Relaxed structures from a DFT study of interstitial H in amorphous In-Ga oxide (In:Ga = 2:1)

They can include metastable forms and reference structures, such as a clean host or a free molecule. Learned potentials proposed many of the starting structures, and made any amorphous part.

A periodic cell (Ga24HIn48O108, charge +1), relaxed in HSE06:
181
Lattice="13.2038 0 0 0 13.2038 0 0 0 13.2038" pbc="T T T"
In 2.337 1.508 0.087
In 4.069 5.566 0.07
O 0.076 5.757 0.075
O 8.312 7.496 0.141
In 7.208 9.16 0.213
In 7.591 5.484 0.3
In 5.417 2.481 0.384
O 8.811 0.643 0.509
O 10.112 5.615 0.602
Ga 4.669 10.902 0.583
O 5.731 4.443 0.788
O 2.889 10.398 0.756
Ga 12.194 1.915 0.898
In 10.255 7.646 0.853
In 12.413 10.182 0.935
O 8.34 3.629 1.044
In 10.38 12.564 1.128
Ga 1.873 11.896 1.192
O 3.462 2.743 1.317
O 12.148 8.201 1.273
Ga 2.875 8.646 1.336
O 6.125 0.949 1.62
In 0.069 6.567 1.937
O 2.628 0.17 2.052
O 6.667 6.509 2.051
In 10.024 4.215 2.197
O 3.773 5.38 2.152
O 0.58 11.168 2.217
O 7.329 9.361 2.344
O 11.73 0.543 2.442
O 11.08 10.934 2.417
O 5.084 11.194 2.37
O 11.844 3.024 2.452
O 1.465 8.102 2.49
In 7.991 1.025 2.647
Ga 2.78 3.746 2.721
Ga 5.593 5.182 2.746
O 4.113 8.41 2.693
O 8.798 12.347 2.654
O 11.693 5.616 2.887
O 9.623 8.184 2.862
In 4.73 13.135 2.893
Ga 7.91 7.428 3.04
In 9.14 10.345 3.004
O 1.436 5.224 3.122
O 1.415 2.554 3.318
O 9.397 2.337 3.402
O 8.873 5.674 3.482
In 3.006 6.832 3.593
In 12.435 12.097 3.648
O 6.669 4.005 3.665
In 5.563 9.567 3.726
Ga 2.028 0.904 3.769
Ga 11.06 1.644 3.827
In 13.079 3.98 3.92
O 6.307 0.619 4.216
O 3.92 3.259 4.169
In 0.831 9.201 4.235
O 4.72 5.912 4.44
In 10.667 6.526 4.5
O 3.518 0.158 4.586
O 7.016 8.04 4.606
In 5.812 2.539 4.844
O 0.797 13.189 4.779
Ga 8.053 4.625 4.908
O 12.338 7.912 4.916
O 12.597 10.493 4.907
O 11.208 0.045 4.999
O 9.728 10.416 5.029
O 2.384 10.249 5.133
O 6.685 10.912 5.056
O 12.04 2.53 5.211
O 1.948 7.585 5.241
O 12.242 5.231 5.402
Ga 11.246 9.325 5.574
Ga 6.772 12.664 5.644
Ga 5.69 6.941 5.676
O 4.75 8.555 5.664
O 9.638 5.067 5.833
O 8.375 0.347 5.924
O 7.594 3.029 5.883
In 3.636 4.435 5.859
O 9.782 7.933 5.977
In 7.985 9.44 5.953
O 1.645 4.593 6.144
In 2.425 12.12 6.147
O 7.115 5.786 6.155
In 0.46 6.455 6.215
In 9.925 12.24 6.291
In 12.701 0.768 6.422
Ga 3.116 9.016 6.414
O 4.921 2.9 6.779
In 11.17 3.948 6.769
O 4.683 5.823 7.042
Ga 8.387 1.871 7.131
O 5.922 13.097 7.248
O 3.021 0.572 7.405
In 8.894 6.541 7.415
O 11.466 9.839 7.352
O 8.588 11.023 7.363
O 10.184 2.245 7.51
O 3.273 10.597 7.483
O 0.714 12.413 7.469
Ga 4.673 1.217 7.672
O 0.529 2.059 7.739
H 12.464 8.388 7.686
Ga 1.139 3.791 7.804
In 6.234 4.492 7.805
O 2.555 7.865 7.84
O 7.742 8.44 7.788
O 11.273 12.882 7.821
O 13.013 7.594 7.889
O 12.855 4.853 7.954
O 10.206 5.027 8.368
O 7.502 3.029 8.529
In 9.734 9.557 8.535
In 12.54 11.26 8.588
O 8.331 0.552 8.662
O 2.592 4.367 8.764
In 3.726 6.313 8.832
In 7.248 11.918 8.818
In 1.551 0.545 8.95
O 7.538 5.767 8.906
O 5.756 10.43 9.073
O 10.138 7.606 9.151
Ga 1.274 8.126 9.191
Ga 3.93 10.704 9.152
In 10.351 1.086 9.288
In 11.794 6.018 9.343
Ga 6.797 8.855 9.382
O 4.9 1.718 9.473
O 0.644 9.805 9.599
O 5.104 4.84 9.721
O 5.286 7.668 9.656
In 8.87 4.394 9.86
O 8.268 10.3 9.914
O 3.112 12.333 9.897
O 11.117 10.366 9.975
In 7.112 1.694 10.068
O 0.16 12.435 10.319
O 1.815 2.045 10.42
In 3.591 3.351 10.353
O 2.484 7.122 10.351
O 12.098 1.63 10.46
O 13.099 7.241 10.484
O 9.162 2.471 10.614
Ga 6.407 6.163 10.557
O 6.549 12.894 10.625
O 7.62 7.783 10.735
O 3.287 9.89 10.687
O 12.983 4.463 10.912
Ga 9.404 7.37 10.903
O 10.257 12.888 10.875
In 4.506 0.126 11.024
O 10.322 5.693 10.979
Ga 0.224 2.687 11.135
In 12.283 9.069 11.118
In 1.637 11.138 11.206
Ga 12.01 0.005 11.406
In 9.588 10.947 11.415
O 7.579 4.95 11.481
In 4.145 8.202 11.504
In 1.273 5.933 11.617
O 2.853 4.592 11.926
O 10.453 8.446 11.982
O 4.031 1.878 12.054
O 5.415 6.626 12.128
O 6.893 1.832 12.185
O 0.394 9.968 12.43
In 11.555 4.869 12.505
In 8.974 2.457 12.685
O 1.916 12.684 12.736
In 7.09 12.912 12.823
O 5.266 9.413 12.944
O 7.985 11.021 12.851
O 5.022 12.446 12.903
O 0.506 2.41 13.026
O 10.893 11.026 12.983
O 10.971 2.971 13.117
O 12.013 0.271 13.197
O 2.899 7.431 13.166

A periodic cell (Ga24HIn48O108, charge +1), relaxed in r2SCAN:
181
Lattice="13.2038 0 0 0 13.2038 0 0 0 13.2038" pbc="T T T"
O 12.042 0.435 0.041
In 4.051 5.482 -0.001
O 8.453 7.332 0.038
In 2.358 1.446 0.159
In 7.418 5.488 0.154
O 0.345 5.564 0.254
In 5.421 2.395 0.369
O 8.869 0.721 0.544
Ga 4.74 10.816 0.549
O 2.939 10.324 0.662
O 5.717 4.364 0.752
In 12.476 10.202 0.84
Ga 12.269 2.066 0.892
O 8.51 3.871 0.904
In 10.3 7.759 0.881
O 10.843 5.795 1.011
In 10.444 12.641 1.093
Ga 2.835 8.568 1.246
Ga 1.932 11.8 1.182
O 12.201 8.256 1.366
O 3.556 2.596 1.458
O 6.209 0.868 1.583
O 6.654 6.51 1.929
O 2.663 0.071 2.046
In 13.144 6.481 2.014
O 3.767 5.317 2.061
In 10.092 4.255 2.223
O 7.381 9.276 2.167
O 0.64 11.071 2.246
O 11.066 10.933 2.268
O 5.124 11.143 2.331
O 1.472 8.025 2.421
O 11.73 0.578 2.501
O 11.91 3.074 2.481
O 4.124 8.379 2.565
O 8.828 12.371 2.636
In 8.011 1.037 2.732
Ga 2.802 3.746 2.741
Ga 5.611 5.18 2.682
Ga 7.899 7.413 2.943
O 9.652 8.163 2.907
In 9.105 10.358 2.932
In 4.785 13.094 2.859
O 1.419 2.494 3.222
O 1.517 5.193 3.2
O 9.405 2.424 3.42
O 8.841 5.68 3.419
O 11.945 5.533 3.473
In 3.038 6.787 3.527
O 6.635 3.901 3.58
In 5.578 9.508 3.642
In 12.416 12.141 3.605
Ga 2.07 0.879 3.722
Ga 11.079 1.72 3.851
In 0.887 9.328 4.04
In 0.042 3.925 4.063
O 6.328 0.641 4.21
O 4.846 6.004 4.233
O 3.765 3.379 4.346
In 10.533 6.627 4.535
O 7.065 8.043 4.526
O 3.599 0.26 4.564
O 0.835 13.19 4.749
In 5.645 2.535 4.84
Ga 8 4.534 4.826
O 12.409 8.042 4.883
O 9.744 10.412 4.939
O 12.673 10.592 4.883
O 6.72 10.915 4.935
O 11.216 0.106 5.03
O 2.49 10.328 4.972
O 2.033 7.709 5.142
O 12.011 2.679 5.259
Ga 11.314 9.433 5.525
Ga 5.682 6.909 5.576
O 4.825 8.575 5.592
Ga 6.825 12.638 5.61
O 9.563 4.948 5.729
O 8.422 0.326 5.888
O 7.442 3.01 5.921
In 7.984 9.45 5.905
O 1.208 4.603 6.034
O 7.1 5.774 6.091
O 9.773 7.956 6.053
In 2.44 12.137 6.091
In 3.302 4.22 6.2
O 11.855 5.857 6.206
In 0.554 6.748 6.207
Ga 3.181 9.078 6.269
In 9.982 12.186 6.349
In 12.71 0.716 6.422
O 4.851 2.818 6.833
In 10.99 3.902 6.848
O 4.597 5.763 6.883
H 11.482 6.423 6.895
Ga 8.302 1.811 7.136
O 11.25 10.206 7.205
O 5.965 13.051 7.225
O 8.501 11.025 7.314
O 3.064 0.482 7.416
In 8.766 6.553 7.391
O 3.303 10.613 7.399
O 0.735 12.34 7.447
O 10.075 2.204 7.523
O 0.681 1.927 7.583
Ga 4.703 1.13 7.697
In 6.21 4.43 7.687
O 2.646 7.935 7.705
Ga 0.895 3.724 7.796
O 7.717 8.446 7.786
O 11.306 12.954 7.87
O 0.049 7.122 8.182
O 12.483 4.232 8.331
O 2.592 4.255 8.353
O 10.082 5.178 8.365
O 7.472 3.031 8.549
In 9.716 9.541 8.5
In 12.535 11.262 8.58
O 8.312 0.54 8.672
In 3.736 6.353 8.71
In 7.24 11.916 8.824
In 1.561 0.481 8.943
O 7.415 5.783 8.864
Ga 1.349 8.131 9.039
O 5.739 10.422 9.082
Ga 3.915 10.689 9.091
In 10.377 1.109 9.323
O 10.176 7.67 9.281
In 11.836 5.959 9.414
Ga 6.809 8.879 9.399
O 4.907 1.662 9.493
O 0.612 9.725 9.542
O 4.996 4.827 9.599
O 5.281 7.646 9.623
In 8.825 4.426 9.852
O 8.261 10.295 9.909
O 11.121 10.374 9.923
O 3.115 12.293 9.9
In 7.136 1.689 10.104
In 3.566 3.312 10.236
O 2.418 7.085 10.223
O 1.807 2.084 10.307
O 0.16 12.374 10.343
O 12.143 1.545 10.507
Ga 6.338 6.126 10.466
O 9.199 2.503 10.595
O 3.251 9.815 10.586
O 6.581 12.867 10.671
O 7.584 7.828 10.808
O 12.803 7.078 10.945
O 10.193 12.924 10.909
O 13.062 4.461 10.962
Ga 9.406 7.421 11.003
In 4.526 0.071 11.051
Ga 0.23 2.669 11.139
O 10.215 5.693 11.118
In 12.28 9.048 11.052
In 1.65 11.086 11.197
O 7.424 4.848 11.375
In 4.155 8.177 11.448
In 9.646 10.927 11.407
Ga 11.979 13.091 11.494
In 1.309 6.013 11.695
O 2.878 4.577 11.786
O 4.002 1.832 12.063
O 5.448 6.579 12.116
O 10.352 8.69 12.051
O 6.954 1.833 12.212
O 0.492 9.82 12.399
In 11.707 4.995 12.519
In 9.07 2.501 12.667
O 11.242 11.305 12.733
O 1.898 12.628 12.744
O 5.35 9.392 12.804
O 8.127 10.993 12.913
O 5.062 12.405 12.929
In 7.163 12.901 12.872
O 0.604 2.454 13.025
O 2.89 7.378 13.037
O 11.04 3.1 13.118
In 7.307 9.042 13.193

A periodic cell (Ga24HIn48O108, charge +1), relaxed in HSE06:
181
Lattice="13.2038 0 0 0 13.2038 0 0 0 13.2038" pbc="T T T"
O 12.047 0.295 0.007
In 4.06 5.495 0.002
O 8.394 7.396 0.09
In 7.281 9.099 0.091
In 2.357 1.455 0.165
In 7.423 5.513 0.16
O 0.272 5.636 0.212
In 5.406 2.412 0.376
O 8.838 0.691 0.528
Ga 4.713 10.834 0.553
O 5.72 4.377 0.739
O 2.923 10.335 0.689
In 10.295 7.714 0.828
Ga 12.228 1.954 0.896
O 8.492 3.866 0.882
O 10.729 5.733 0.947
In 12.431 10.193 0.917
In 10.399 12.597 1.113
Ga 1.907 11.817 1.166
O 12.184 8.225 1.332
Ga 2.856 8.582 1.273
O 3.535 2.627 1.443
O 6.174 0.89 1.601
O 2.647 0.087 2.039
O 6.671 6.509 1.951
In 13.187 6.51 2.01
O 3.783 5.329 2.067
In 10.048 4.234 2.224
O 7.386 9.316 2.231
O 0.629 11.102 2.241
O 5.111 11.151 2.338
O 1.476 8.052 2.442
O 11.101 10.961 2.4
O 11.734 0.588 2.454
O 11.879 3.073 2.462
O 4.127 8.395 2.602
O 8.799 12.332 2.617
In 7.992 0.994 2.716
Ga 5.615 5.197 2.697
Ga 2.816 3.752 2.758
O 9.66 8.158 2.868
In 4.773 13.09 2.873
Ga 7.912 7.424 2.954
In 9.152 10.337 2.969
O 1.521 5.198 3.177
O 1.433 2.506 3.252
O 9.391 2.373 3.376
O 11.963 5.561 3.42
O 8.861 5.676 3.431
In 3.05 6.793 3.536
O 6.642 3.933 3.6
In 12.435 12.147 3.622
Ga 2.062 0.874 3.723
In 5.587 9.524 3.665
Ga 11.078 1.725 3.825
In 0.024 3.931 4.017
In 0.894 9.314 4.096
O 6.317 0.645 4.221
O 4.845 6.018 4.245
O 3.794 3.385 4.351
In 10.553 6.615 4.524
O 7.072 8.052 4.54
O 3.575 0.221 4.555
In 5.677 2.555 4.841
O 0.825 13.195 4.75
Ga 8 4.562 4.852
O 12.423 8.039 4.898
O 12.679 10.585 4.899
O 11.22 0.116 5.012
O 2.472 10.311 5.034
O 9.742 10.406 4.975
O 6.705 10.918 4.975
O 12.002 2.692 5.23
O 2.049 7.686 5.152
Ga 11.325 9.423 5.548
Ga 5.69 6.918 5.583
O 4.827 8.576 5.618
Ga 6.816 12.646 5.624
O 9.573 4.954 5.738
O 8.418 0.32 5.908
O 7.462 3.013 5.917
In 7.985 9.457 5.919
O 1.244 4.592 6.014
O 9.792 7.941 6.026
O 7.104 5.785 6.107
In 2.449 12.125 6.114
In 3.327 4.226 6.202
O 11.885 5.811 6.152
In 0.572 6.72 6.184
Ga 3.19 9.072 6.322
In 9.982 12.192 6.344
In 12.714 0.703 6.413
O 4.872 2.826 6.825
In 10.995 3.892 6.841
H 11.527 6.374 6.846
O 4.604 5.765 6.894
Ga 8.299 1.814 7.139
O 11.264 10.201 7.225
O 5.972 13.076 7.24
O 8.514 11.033 7.326
O 3.075 0.487 7.409
In 8.803 6.563 7.401
O 3.339 10.622 7.425
O 0.74 12.341 7.449
O 10.066 2.212 7.535
O 0.676 1.917 7.564
Ga 4.706 1.15 7.702
In 6.213 4.445 7.701
O 2.619 7.946 7.75
Ga 0.911 3.713 7.757
O 7.731 8.451 7.773
O 11.308 12.951 7.852
O 0.032 7.106 8.117
O 2.6 4.238 8.338
O 12.508 4.234 8.305
O 10.098 5.155 8.36
O 7.454 3.018 8.546
In 9.731 9.559 8.506
In 12.548 11.254 8.584
O 8.313 0.536 8.689
In 3.764 6.4 8.709
In 7.237 11.916 8.823
In 1.579 0.495 8.92
O 7.44 5.761 8.851
Ga 1.272 8.068 9.104
O 5.755 10.422 9.096
Ga 3.928 10.688 9.122
O 10.168 7.652 9.188
In 10.355 1.098 9.308
In 11.863 5.946 9.389
Ga 6.828 8.876 9.387
O 4.886 1.691 9.496
O 5 4.852 9.597
O 5.297 7.667 9.63
O 0.627 9.737 9.558
In 8.839 4.408 9.838
O 8.279 10.3 9.9
O 11.129 10.372 9.946
O 3.119 12.306 9.901
In 7.115 1.691 10.097
In 3.558 3.349 10.22
O 2.466 7.077 10.243
O 1.811 2.105 10.287
O 0.183 12.417 10.313
O 12.138 1.622 10.465
Ga 6.372 6.147 10.464
O 9.172 2.489 10.602
O 3.278 9.85 10.642
O 6.547 12.89 10.648
O 12.986 7.176 10.739
O 7.624 7.78 10.741
Ga 9.435 7.386 10.909
O 10.279 12.898 10.892
O 13.061 4.483 10.981
In 4.503 0.097 11.053
Ga 0.256 2.698 11.128
O 10.298 5.679 11.059
In 12.285 9.063 11.084
In 1.647 11.104 11.188
Ga 12.04 0.006 11.416
O 7.483 4.895 11.378
In 9.624 10.941 11.402
In 4.162 8.18 11.461
In 1.313 6.015 11.692
O 2.873 4.58 11.806
O 10.406 8.548 11.993
O 3.991 1.841 12.076
O 5.442 6.577 12.101
O 6.924 1.831 12.207
O 0.4 9.961 12.414
In 11.677 4.901 12.541
In 9.027 2.481 12.672
O 1.924 12.642 12.732
O 8.021 11.006 12.83
O 5.327 9.375 12.865
O 5.047 12.407 12.916
In 7.121 12.907 12.85
O 0.563 2.385 13.018
O 10.936 11.073 12.968
O 11.025 2.994 13.095
O 2.902 7.389 13.065

A periodic cell (Ga24HIn48O108, charge -1), relaxed in r2SCAN:
181
Lattice="13.2038 0 0 0 13.2038 0 0 0 13.2038" pbc="T T T"
O 11.996 0.461 0.03
In 4.07 5.522 0.027
In 7.187 9.094 0.082
In 2.369 1.486 0.163
In 7.629 5.441 0.269
O 0.218 5.552 0.3
In 5.448 2.461 0.382
O 8.863 0.681 0.505
Ga 4.667 10.87 0.573
O 10.188 5.699 0.701
O 2.876 10.364 0.69
O 5.753 4.431 0.759
In 10.205 7.745 0.826
Ga 12.269 2.074 0.921
In 12.441 10.156 0.86
O 8.399 3.626 1.059
In 10.44 12.631 1.096
O 12.151 8.156 1.173
Ga 1.875 11.854 1.198
Ga 2.813 8.603 1.272
O 3.558 2.643 1.46
O 6.194 0.907 1.586
O 6.701 6.511 1.949
O 2.607 0.13 2.058
O 3.756 5.344 2.095
In 0.021 6.556 2.051
In 10.119 4.223 2.213
O 7.244 9.357 2.222
O 0.584 11.098 2.234
O 11.025 10.906 2.259
O 1.433 8.12 2.448
O 5.031 11.199 2.356
O 11.721 0.542 2.499
O 11.934 3.025 2.531
O 4.098 8.39 2.584
O 8.811 12.418 2.639
In 8.026 1.114 2.678
Ga 5.616 5.204 2.701
Ga 2.789 3.772 2.775
O 9.567 8.25 2.79
In 9.027 10.393 2.899
In 4.758 13.162 2.877
Ga 7.9 7.419 3.003
O 11.741 5.526 3.093
O 1.477 5.277 3.233
O 1.408 2.584 3.3
O 9.432 2.42 3.466
O 8.853 5.723 3.477
O 6.679 3.958 3.605
In 3.034 6.814 3.6
In 12.391 12.127 3.616
In 5.518 9.551 3.674
Ga 2.03 0.947 3.753
Ga 11.121 1.72 3.854
In 0.879 9.341 4.135
O 6.337 0.666 4.212
In 13.197 4.104 4.245
O 3.865 3.404 4.301
O 4.867 6.04 4.252
O 3.567 0.298 4.573
In 10.629 6.528 4.578
O 12.208 8.05 4.622
O 7.04 8.067 4.55
In 5.721 2.57 4.844
O 0.822 13.193 4.757
Ga 8.033 4.606 4.869
O 9.664 10.437 4.903
O 12.621 10.58 4.892
O 6.669 10.947 4.949
O 11.211 0.081 5.037
O 2.521 10.345 4.96
O 1.987 7.696 5.184
O 12.03 2.616 5.279
Ga 11.213 9.423 5.467
Ga 5.693 6.931 5.616
O 4.786 8.576 5.606
Ga 6.827 12.666 5.618
O 12.238 5.512 5.737
O 9.606 5.007 5.797
O 8.42 0.354 5.913
O 7.496 3.063 5.94
In 7.952 9.472 5.895
O 1.361 4.257 6.036
O 9.796 7.972 6.019
O 7.129 5.818 6.132
In 2.431 12.148 6.093
In 3.373 4.184 6.193
In 0.234 7.102 6.309
Ga 3.126 9.055 6.297
In 12.699 0.727 6.438
In 9.974 12.189 6.357
O 4.905 2.808 6.837
In 11.094 3.956 6.835
H 0.327 8.904 6.784
O 4.622 5.744 6.915
Ga 8.346 1.85 7.145
O 11.148 10.27 7.144
O 5.949 13.054 7.234
O 8.442 11.057 7.297
O 3.048 0.495 7.431
In 8.864 6.596 7.446
O 3.273 10.621 7.401
O 0.732 12.31 7.449
O 10.107 2.254 7.538
Ga 4.692 1.137 7.703
O 0.628 1.87 7.703
In 6.24 4.468 7.718
O 7.676 8.458 7.749
Ga 0.95 3.683 7.786
O 2.753 7.955 7.801
O 11.304 12.949 7.883
O 12.528 4.159 8.351
O 10.129 5.146 8.382
O 0.197 6.841 8.385
O 2.623 4.234 8.456
In 9.671 9.589 8.488
In 12.538 11.197 8.53
O 7.48 3.043 8.567
O 8.313 0.557 8.68
In 3.712 6.297 8.754
In 7.215 11.932 8.825
O 7.45 5.791 8.893
In 1.537 0.454 8.978
Ga 1.376 8.11 9.031
O 5.71 10.432 9.081
Ga 3.885 10.686 9.09
O 10.094 7.684 9.186
In 10.392 1.115 9.317
In 11.869 5.859 9.446
Ga 6.747 8.861 9.351
O 4.9 1.667 9.5
O 5.247 7.642 9.607
O 0.585 9.67 9.567
O 5.031 4.821 9.658
In 8.826 4.427 9.861
O 8.238 10.323 9.904
O 11.122 10.351 9.9
O 3.1 12.299 9.914
In 7.132 1.692 10.104
In 3.548 3.327 10.28
O 2.407 7.084 10.298
O 0.138 12.345 10.339
O 1.809 2.045 10.389
O 12.125 1.531 10.54
Ga 6.357 6.156 10.519
O 9.205 2.505 10.612
O 3.221 9.834 10.596
O 7.55 7.821 10.725
O 6.557 12.872 10.671
Ga 9.361 7.443 10.928
O 10.174 12.902 10.893
O 13.017 4.441 11.011
O 10.19 5.723 11.044
In 4.504 0.1 11.052
O 12.691 7.021 11.087
In 12.27 9.019 11.062
Ga 0.213 2.655 11.164
In 1.624 11.089 11.221
In 4.089 8.173 11.437
In 9.629 10.901 11.41
O 7.468 4.893 11.453
Ga 11.953 13.061 11.497
In 1.26 6.003 11.752
O 2.85 4.585 11.857
O 10.297 8.705 11.985
O 4.024 1.868 12.08
O 5.384 6.637 12.097
O 6.944 1.836 12.205
O 0.468 9.824 12.413
In 11.618 5.06 12.526
In 9.078 2.476 12.677
O 11.237 11.298 12.728
O 1.889 12.659 12.746
O 5.248 9.433 12.827
O 8.095 10.997 12.926
O 5.034 12.438 12.933
In 7.138 12.903 12.863
O 0.593 2.453 13.052
O 2.835 7.385 13.091
O 11.02 3.137 13.184
O 8.327 7.436 13.181

A periodic cell (Ga24HIn48O108, charge -1), relaxed in HSE06:
181
Lattice="13.2038 0 0 0 13.2038 0 0 0 13.2038" pbc="T T T"
O 11.961 0.48 0.023
In 4.056 5.518 0.036
O 8.325 7.434 0.02
In 7.209 9.112 0.109
In 2.343 1.477 0.16
In 7.522 5.48 0.231
O 0.259 5.572 0.273
In 5.404 2.443 0.385
O 8.846 0.706 0.502
Ga 4.679 10.871 0.585
O 2.89 10.365 0.718
Ga 12.229 2.132 0.802
O 5.728 4.408 0.763
O 10.394 5.752 0.761
In 10.22 7.765 0.813
In 12.432 10.174 0.862
O 8.454 3.76 0.991
In 10.426 12.643 1.105
O 12.158 8.185 1.197
Ga 1.879 11.854 1.208
Ga 2.812 8.604 1.295
O 3.5 2.675 1.421
O 6.155 0.947 1.64
O 6.697 6.5 1.977
In 13.199 6.54 2.027
O 2.604 0.138 2.06
O 3.761 5.349 2.099
In 10.115 4.27 2.212
O 7.241 9.375 2.232
O 0.568 11.117 2.216
O 11.006 10.909 2.251
O 11.86 2.998 2.417
O 5.027 11.201 2.372
O 11.685 0.49 2.523
O 1.425 8.099 2.46
O 4.081 8.398 2.619
O 8.763 12.382 2.589
In 8.005 1.063 2.699
Ga 5.601 5.208 2.724
Ga 2.779 3.766 2.782
O 9.554 8.262 2.758
In 9.039 10.381 2.907
In 4.749 13.149 2.91
Ga 7.913 7.412 3.007
O 1.487 5.261 3.226
O 11.801 5.484 3.159
O 1.403 2.58 3.335
O 9.403 2.394 3.42
O 8.89 5.728 3.498
O 6.683 3.987 3.628
In 3.017 6.806 3.6
In 12.377 12.111 3.626
In 5.53 9.544 3.675
Ga 2.008 0.93 3.759
Ga 11.108 1.724 3.802
O 6.319 0.655 4.245
In 0.87 9.302 4.162
O 3.889 3.39 4.29
In 0.02 4.114 4.282
O 4.839 6.038 4.27
O 7.043 8.066 4.548
O 3.534 0.257 4.574
In 10.658 6.495 4.62
O 12.19 8.027 4.661
In 5.749 2.578 4.845
O 0.807 13.174 4.766
Ga 8.038 4.62 4.889
O 9.646 10.426 4.913
O 12.6 10.542 4.855
O 2.481 10.326 5.001
O 6.654 10.938 4.979
O 11.206 0.074 5.058
O 12.004 2.631 5.224
O 1.979 7.672 5.191
Ga 11.194 9.411 5.478
Ga 5.689 6.928 5.613
O 4.79 8.573 5.612
Ga 6.817 12.654 5.647
O 9.61 5.01 5.824
O 12.259 5.503 5.786
O 8.41 0.342 5.935
O 7.513 3.061 5.936
In 7.942 9.47 5.904
O 1.397 4.227 6.029
O 9.786 7.962 6.022
O 7.125 5.821 6.138
In 2.423 12.132 6.109
In 3.4 4.179 6.178
In 0.234 7.109 6.329
Ga 3.134 9.052 6.309
In 12.69 0.713 6.427
In 9.97 12.19 6.365
O 4.915 2.799 6.826
In 11.095 3.946 6.844
H 0.339 8.907 6.784
O 4.625 5.732 6.923
O 11.149 10.273 7.148
Ga 8.345 1.851 7.152
O 8.446 11.058 7.305
O 5.948 13.05 7.26
O 3.059 0.472 7.441
O 3.291 10.616 7.418
In 8.876 6.606 7.463
O 0.729 12.301 7.461
O 10.102 2.259 7.552
Ga 4.693 1.138 7.711
O 0.633 1.85 7.665
In 6.243 4.477 7.727
Ga 0.97 3.658 7.769
O 2.759 7.947 7.806
O 7.67 8.465 7.751
O 11.299 12.945 7.885
O 12.55 4.14 8.333
O 2.631 4.231 8.445
O 10.149 5.147 8.397
O 0.201 6.847 8.394
In 9.676 9.603 8.487
In 12.532 11.204 8.543
O 7.465 3.042 8.562
O 8.306 0.564 8.69
In 3.72 6.301 8.755
In 7.225 11.935 8.836
O 7.466 5.786 8.886
In 1.543 0.448 8.962
Ga 1.384 8.113 9.035
O 5.723 10.436 9.11
Ga 3.897 10.688 9.109
O 10.077 7.696 9.157
In 10.379 1.109 9.316
In 11.899 5.832 9.436
Ga 6.761 8.865 9.359
O 4.894 1.678 9.507
O 5.031 4.832 9.645
O 5.254 7.644 9.629
O 0.59 9.668 9.568
In 8.834 4.431 9.863
O 8.259 10.333 9.902
O 11.135 10.334 9.903
O 3.115 12.3 9.932
In 7.126 1.705 10.106
O 1.802 2.062 10.33
In 3.543 3.332 10.261
O 2.42 7.09 10.298
O 0.145 12.348 10.346
O 12.124 1.526 10.508
Ga 6.357 6.162 10.508
O 9.168 2.506 10.611
O 3.23 9.837 10.616
O 7.564 7.818 10.724
O 6.557 12.892 10.666
Ga 9.377 7.447 10.898
O 10.189 12.888 10.872
O 13.042 4.457 10.977
O 10.191 5.735 11.037
In 4.513 0.103 11.06
Ga 0.207 2.664 11.108
O 12.697 7.018 11.072
In 12.283 9.011 11.06
In 1.625 11.092 11.222
O 7.463 4.904 11.431
In 9.647 10.899 11.408
In 4.109 8.178 11.46
Ga 11.951 13.075 11.49
In 1.278 6 11.725
O 2.876 4.602 11.831
O 10.303 8.695 11.975
O 3.996 1.846 12.084
O 5.392 6.618 12.111
O 6.917 1.84 12.214
O 0.445 9.852 12.404
In 11.65 5.09 12.49
In 9.053 2.509 12.677
O 11.217 11.312 12.747
O 1.894 12.651 12.756
In 7.155 12.907 12.836
O 5.272 9.431 12.85
O 8.094 11 12.892
O 5.073 12.427 12.931
O 0.589 2.445 12.985
O 11.024 3.154 13.007
O 2.866 7.403 13.101
